Relaxed crystal structures

ErNi2Al3 (P6/mmm), relaxed in r2SCAN:
{"group": "P6/mmm", "cell": {"a": 8.904, "c": 4.039}, "sites": [["Er", "1a", 0, 0, 0], ["Er", "2d", "1/3", "2/3", 0.5], ["Ni", "6l", 0.1807, 0.3614, 0], ["Al", "3f", 0.5, 0, 0], ["Al", "6k", 0.298, 0, 0.5]]}

Er6Ni12Al18N (Cmmm), no spin, relaxed in r2SCAN:
{"group": "Cmmm", "cell": {"a": 8.979, "b": 15.37, "c": 8.082}, "sites": [["N", "2b", 0.5, 0, 0], ["Er", "4k", 0, 0, 0.2552], ["Er", "4i", 0, 0.3413, 0], ["Er", "4j", 0, 0.3347, 0.5], ["Ni", "8n", 0, 0.1819, 0.2504], ["Ni", "16r", 0.2657, 0.0906, 0.2528], ["Al", "4l", 0, 0.5, 0.2461], ["Al", "8m", 0.25, 0.25, 0.2504], ["Al", "4g", 0.2877, 0, 0], ["Al", "4h", 0.296, 0, 0.5], ["Al", "8p", 0.1476, 0.151, 0], ["Al", "8q", 0.1475, 0.1504, 0.5]]}

Er9Ni18Al27N (P-6m2), no spin, relaxed in r2SCAN:
{"group": "P-6m2", "cell": {"a": 8.896, "c": 12.176}, "sites": [["N", "1c", "1/3", "2/3", 0], ["Er", "1a", 0, 0, 0], ["Er", "2g", 0, 0, 0.332], ["Er", "2h", "1/3", "2/3", 0.1776], ["Er", "1d", "1/3", "2/3", 0.5], ["Er", "2i", "2/3", "1/3", 0.1695], ["Er", "1f", "2/3", "1/3", 0.5], ["Ni", "3j", 0.1878, 0.8122, 0], ["Ni", "3j", 0.8191, 0.1809, 0], ["Ni", "6n", 0.1797, 0.8203, 0.3344], ["Ni", "6n", 0.8194, 0.1806, 0.3333], ["Al", "3j", 0.5036, 0.4964, 0], ["Al", "6n", 0.5009, 0.4991, 0.3348], ["Al", "12o", 0.2969, -0.0001, 0.167], ["Al", "6m", 0.2978, 0.0004, 0.5]]}

Er6Ni12Al18N (Amm2), no spin, relaxed in r2SCAN:
{"group": "Amm2", "cell": {"a": 8.056, "b": 8.981, "c": 15.484}, "sites": [["N", "2a", 0, 0, 0.0545], ["Er", "4c", 0.2484, 0, 0.004], ["Er", "2a", 0, 0, 0.3315], ["Er", "2a", 0, 0, 0.6646], ["Er", "2b", 0.5, 0, 0.333], ["Er", "2b", 0.5, 0, 0.6673], ["Ni", "4c", 0.2576, 0, 0.1901], ["Ni", "4c", 0.2496, 0, 0.8211], ["Ni", "8f", 0.2529, 0.2802, 0.0916], ["Ni", "8f", 0.2495, 0.2689, 0.9102], ["Al", "4c", 0.2531, 0, 0.4969], ["Al", "8f", 0.2485, 0.2524, 0.25], ["Al", "4d", 0, 0.3045, -0.0011], ["Al", "4d", 0, 0.1472, 0.1448], ["Al", "4d", 0, 0.1494, 0.8509], ["Al", "4e", 0.5, 0.2959, -0.0006], ["Al", "4e", 0.5, 0.1507, 0.1492], ["Al", "4e", 0.5, 0.1483, 0.8512]]}

Al32C (Pm-3m), no spin, relaxed in r2SCAN:
{"group": "Pm-3m", "cell": {"a": 8.007}, "sites": [["C", "1a", 0, 0, 0], ["Al", "6e", 0.2568, 0, 0], ["Al", "8g", 0.2527, 0.2527, 0.2527], ["Al", "12h", 0.2505, 0.5, 0], ["Al", "6f", 0.2492, 0.5, 0.5]]}

ErNi2Al3 (P6/mmm), relaxed in BEEF-vdW:
{"group": "P6/mmm", "cell": {"a": 8.994, "c": 4.078}, "sites": [["Er", "1a", 0, 0, 0], ["Er", "2d", "1/3", "2/3", 0.5], ["Ni", "6l", 0.1824, 0.3648, 0], ["Al", "3f", 0.5, 0, 0], ["Al", "6k", 0.2975, 0, 0.5]]}

NeEr9Ni18Al27 (P6/mmm), no spin, relaxed in r2SCAN:
{"group": "P6/mmm", "cell": {"a": 8.929, "c": 12.16}, "sites": [["Ne", "1a", 0, 0, 0], ["Er", "2e", 0, 0, 0.193], ["Er", "1b", 0, 0, 0.5], ["Er", "2c", "1/3", "2/3", 0], ["Er", "4h", "1/3", "2/3", 0.3339], ["Ni", "12o", 0.1793, 0.3586, 0.1658], ["Ni", "6m", 0.1816, 0.3632, 0.5], ["Al", "6i", 0.5, 0, 0.1698], ["Al", "3g", 0.5, 0, 0.5], ["Al", "6j", 0.3101, 0, 0], ["Al", "12n", 0.2983, 0, 0.3343]]}

ArEr9Ni18Al27 (P6/mmm), no spin, relaxed in r2SCAN:
{"group": "P6/mmm", "cell": {"a": 8.949, "c": 12.21}, "sites": [["Ar", "1a", 0, 0, 0], ["Er", "2e", 0, 0, 0.2053], ["Er", "1b", 0, 0, 0.5], ["Er", "2c", "1/3", "2/3", 0], ["Er", "4h", "1/3", "2/3", 0.335], ["Ni", "12o", 0.1803, 0.3606, 0.1666], ["Ni", "6m", 0.1817, 0.3634, 0.5], ["Al", "6i", 0.5, 0, 0.1718], ["Al", "3g", 0.5, 0, 0.5], ["Al", "6j", 0.3175, 0, 0], ["Al", "12n", 0.2988, 0, 0.3351]]}
